Relaxed structures from a DFT study of gaseous Pt(CO)2(PH3); name: dicarbonyl(phosphine)platinum

They can include metastable forms and fragments. An ion may have rearranged or come apart. Learned potentials proposed many of the starting structures.

The neutral form of Pt(CO)2(PH3) (2 C, 3 H, 2 O, 1 P and 1 Pt atoms, singlet), relaxed in ωB97X-D3(BJ):
9
pbc="F F F"
Pt -0.376 0.578 -0.354
C 0.193 2.342 0.17
O 0.526 3.387 0.475
C -1.704 0.082 -1.659
O -2.489 -0.205 -2.432
P 0.693 -1.156 0.72
H 1.944 -1.541 0.201
H 1.081 -1.043 2.069
H 0.131 -2.444 0.811

The cation of Pt(CO)2(PH3) (2 C, 3 H, 2 O, 1 P and 1 Pt atoms, charge +1, doublet), relaxed in ωB97X-D3(BJ):
9
pbc="F F F"
Pt -0.515 0.827 -0.513
C 0.394 2.309 0.412
O 0.945 3.108 0.974
C -1.669 -0.275 -1.667
O -2.3 -0.957 -2.296
P 0.568 -0.909 0.565
H 1.71 -1.386 -0.092
H 1.048 -0.64 1.854
H -0.18 -2.077 0.763

The anion of Pt(CO)2(PH3) (2 C, 3 H, 2 O, 1 P and 1 Pt atoms, charge -1, doublet), relaxed in ωB97X-D3(BJ):
9
pbc="F F F"
Pt -0.394 0.644 -0.397
C 0.195 2.333 0.23
O 0.572 3.355 0.645
C -1.678 0.02 -1.644
O -2.466 -0.396 -2.396
P 0.675 -1.056 0.627
H 1.894 -1.621 0.153
H 1.14 -0.956 1.964
H 0.061 -2.322 0.818

The neutral form of Pt(CO)(PH3) (1 C, 3 H, 1 O, 1 P and 1 Pt atoms, singlet), relaxed in ωB97X-D3(BJ):
7
pbc="F F F"
Pt -0.03 -0.341 -0.816
C -0.096 -1.046 -2.56
O -0.136 -1.47 -3.614
P 0.048 0.521 1.279
H 0.199 1.91 1.432
H 1.068 0.097 2.149
H -1.054 0.33 2.131

The cation of Pt(CO)(PH3) (1 C, 3 H, 1 O, 1 P and 1 Pt atoms, charge +1, doublet), relaxed in ωB97X-D3(BJ):
7
pbc="F F F"
Pt -0.026 -0.327 -0.795
C -0.079 -1.077 -2.626
O -0.109 -1.501 -3.661
P 0.04 0.555 1.353
H 0.189 1.946 1.428
H 1.082 0.085 2.164
H -1.097 0.319 2.136

The anion of Pt(CO)(PH3) (1 C, 3 H, 1 O, 1 P and 1 Pt atoms, charge -1, doublet), relaxed in ωB97X-D3(BJ):
7
pbc="F F F"
Pt -0.07 -0.393 -0.785
C -0.09 -1.032 -2.561
O -0.136 -1.478 -3.642
P 0.053 0.51 1.222
H 0.706 1.75 1.569
H 0.672 -0.205 2.279
H -1.135 0.848 1.918
